Relaxed surfaces of NbCr4C2N (R-3m)

Miller indices refer to the conventional cell with roughly a = 3.0 Å, c = 34.6 Å. A slab's termination, or an adsorbate's site, needn't be the most stable one. Unless it was free, the lattice is the bulk crystal's, which may come from another functional.

A (01-18) slab (12 C, 24 Cr, 6 N and 6 Nb atoms), relaxed in r2SCAN:
48
Lattice="2.948 0 0 0 13.2894 0 0 0 26.6705" pbc="T T F"
C 1.474 1.61 7.404
Nb 0 0.022 7.631
Cr 0 2.897 7.605
C 1.474 11.658 7.622
N 0 6.544 7.785
Cr 1.474 7.896 7.762
Cr 0 10.397 7.995
Cr 1.474 5.216 8.097
Cr 1.474 1.639 9.557
C 0 0.337 9.76
Cr 0 6.714 9.883
Nb 1.474 12 9.913
N 1.474 5.313 10.046
C 0 10.361 9.979
Cr 0 3.885 10.235
Cr 1.474 9.032 10.292
Cr 0 0.378 11.819
Cr 1.474 5.456 12.098
C 1.474 12.348 12.073
N 0 4.051 12.247
Nb 0 10.701 12.187
C 1.474 9.065 12.297
Cr 1.474 2.635 12.378
Cr 0 7.753 12.57
Cr 1.474 12.389 14.098
Cr 0 4.218 14.29
N 1.474 2.802 14.421
C 0 11.077 14.371
Nb 1.474 9.441 14.481
Cr 0 1.397 14.571
C 0 7.793 14.595
Cr 1.474 6.474 14.85
Cr 1.474 2.968 16.434
Cr 0 11.11 16.377
N 0 1.539 16.623
C 1.474 9.781 16.689
Cr 1.474 0.138 16.785
Nb 0 8.142 16.755
C 1.474 6.515 16.909
Cr 0 5.214 17.112
Cr 0 1.636 18.571
Cr 1.474 9.745 18.674
N 1.474 0.308 18.884
Cr 0 12.245 18.907
Nb 1.474 6.831 19.038
C 0 8.483 19.047
Cr 1.474 3.956 19.063
C 0 5.242 19.264

A (0 1 -1 11) slab (24 C, 48 Cr, 12 N and 12 Nb atoms), relaxed in r2SCAN with the first 32 atoms held:
96
Lattice="5.9715 0 0 1.0643 14.9895 0 0 0 25.9323" pbc="T T F"
C 2.475 13.632 11.338
C 5.461 13.632 11.338
Cr 0.997 12.307 11.352
Cr 3.983 12.307 11.352
Nb 2.895 0.265 11.576
Nb 5.88 0.265 11.576
C 1.393 1.889 11.814
C 4.379 1.889 11.814
Cr 2.871 3.213 11.799
Cr 5.856 3.213 11.799
Cr 1.215 5.536 12.505
Cr 4.201 5.536 12.505
N 2.699 6.942 12.563
N 5.685 6.942 12.563
Cr 1.197 8.348 12.621
Cr 4.183 8.348 12.621
Cr 2.528 10.671 13.326
Cr 5.513 10.671 13.326
C 1.02 11.996 13.312
C 4.005 11.996 13.312
Nb 2.504 13.619 13.55
Nb 5.489 13.619 13.55
C 2.923 0.253 13.788
C 5.909 0.253 13.788
Cr 1.415 1.577 13.773
Cr 4.401 1.577 13.773
Cr 2.746 3.9 14.478
Cr 5.731 3.9 14.478
N 1.244 5.306 14.536
N 4.229 5.306 14.536
Cr 2.728 6.712 14.595
Cr 5.713 6.712 14.595
C 1.367 2.07 7.304
C 4.353 2.07 7.304
Cr 2.878 0.811 7.45
Cr 5.864 0.811 7.45
Nb 2.837 3.666 7.639
Nb 5.823 3.666 7.639
C 1.374 5.234 7.742
C 4.359 5.234 7.742
Cr 2.882 6.465 8.121
Cr 5.867 6.465 8.121
Cr 1.139 8.803 8.716
Cr 4.124 8.803 8.716
N 2.678 10.152 8.686
N 5.664 10.152 8.686
Cr 1.219 11.455 8.945
Cr 4.205 11.455 8.945
C 2.866 0.28 9.3
C 5.852 0.28 9.3
Cr 2.462 13.906 9.4
Cr 5.448 13.906 9.4
Nb 1.361 1.924 9.611
Nb 4.346 1.924 9.611
C 2.854 3.538 9.771
C 5.84 3.538 9.771
Cr 1.347 4.86 9.851
Cr 4.333 4.86 9.851
Cr 2.654 7.13 10.543
Cr 5.64 7.13 10.543
N 1.18 8.571 10.629
N 4.166 8.571 10.629
Cr 2.658 9.939 10.763
Cr 5.644 9.939 10.763
Cr 1.069 9.02 15.32
Cr 4.055 9.02 15.32
C 2.551 10.34 15.365
C 5.537 10.34 15.365
Nb 1.052 11.947 15.511
Nb 4.038 11.947 15.511
C 2.538 13.564 15.769
C 5.524 13.564 15.769
Cr 4.016 14.926 15.757
Cr 7.002 14.926 15.757
Cr 1.262 2.329 16.341
Cr 4.247 2.329 16.341
N 2.743 3.718 16.5
N 5.729 3.718 16.5
Cr 1.262 5.169 16.515
Cr 4.247 5.169 16.515
Cr 2.522 7.466 17.068
Cr 5.508 7.466 17.068
C 1.048 8.717 17.424
C 4.033 8.717 17.424
Nb 2.561 10.293 17.508
Nb 5.547 10.293 17.508
Cr 2.543 13.197 17.645
Cr 5.529 13.197 17.645
C 1.043 11.909 17.815
C 4.029 11.909 17.815
Cr 2.742 0.717 18.145
Cr 5.728 0.717 18.145
N 1.261 2.012 18.401
N 4.246 2.012 18.401
Cr 2.732 3.371 18.395
Cr 5.718 3.371 18.395

A (01-15) slab (20 C, 40 Cr, 10 N and 10 Nb atoms), relaxed in r2SCAN with the first 32 atoms held:
80
Lattice="5.9715 0 0 -1.8464 12.3646 0 0 0 26.6708" pbc="T T F"
C -0.138 8.458 11.081
C 2.848 8.458 11.081
Nb 1.364 6.843 11.373
Nb 4.35 6.843 11.373
C -0.12 5.229 11.666
C 2.866 5.229 11.666
Cr 1.388 3.979 12.102
Cr 4.374 3.979 12.102
Cr 0.058 1.552 12.176
Cr 3.044 1.552 12.176
N 1.56 0.201 12.57
N 4.546 0.201 12.57
Cr -0.115 8.788 13.037
Cr 2.871 8.788 13.037
Cr 1.215 11.214 12.964
Cr 4.201 11.214 12.964
C 1.393 7.537 13.473
C 4.379 7.537 13.473
Nb -0.091 5.923 13.766
Nb 2.895 5.923 13.766
C 1.411 4.309 14.059
C 4.396 4.309 14.059
Cr -0.067 3.059 14.495
Cr 2.919 3.059 14.495
Cr 1.588 0.632 14.569
Cr 4.574 0.632 14.569
N 1.244 11.645 14.962
N 4.229 11.645 14.962
Cr 1.415 7.868 15.43
Cr 4.401 7.868 15.43
Cr -0.24 10.294 15.356
Cr 2.746 10.294 15.356
N 1.671 2.057 7.893
N 4.657 2.057 7.893
Cr 0.187 3.302 7.852
Cr 3.173 3.302 7.852
Cr 0.099 0.699 8.346
Cr 3.085 0.699 8.346
Cr -0.11 10.652 8.521
Cr 2.876 10.652 8.521
C 1.362 9.361 8.585
C 4.348 9.361 8.585
Nb -0.159 7.831 9.005
Nb 2.827 7.831 9.005
C 1.341 6.208 9.158
C 4.327 6.208 9.158
Cr -0.18 5 9.691
Cr 2.806 5 9.691
Cr 1.563 2.479 9.965
Cr 4.549 2.479 9.965
N 0.081 1.13 10.227
N 3.067 1.13 10.227
Cr -0.291 12.086 10.59
Cr 2.695 12.086 10.59
Cr 1.345 9.71 10.676
Cr 4.33 9.71 10.676
C -0.073 6.582 15.886
C 2.912 6.582 15.886
Nb 1.418 4.964 16.157
Nb 4.404 4.964 16.157
C -0.07 3.395 16.528
C 2.915 3.395 16.528
Cr 1.431 2.116 16.874
Cr 4.417 2.116 16.874
Cr -1.66 12.017 16.981
Cr 1.326 12.017 16.981
N -0.252 10.633 17.305
N 2.733 10.633 17.305
Cr 1.211 9.337 17.506
Cr 4.197 9.337 17.506
Cr -0.082 6.83 17.781
Cr 2.903 6.83 17.781
C 1.394 5.651 18.359
C 4.379 5.651 18.359
Nb -0.09 4.048 18.57
Nb 2.896 4.048 18.57
Cr -0.151 1.229 18.97
Cr 2.835 1.229 18.97
C 1.351 2.5 19.005
C 4.337 2.5 19.005
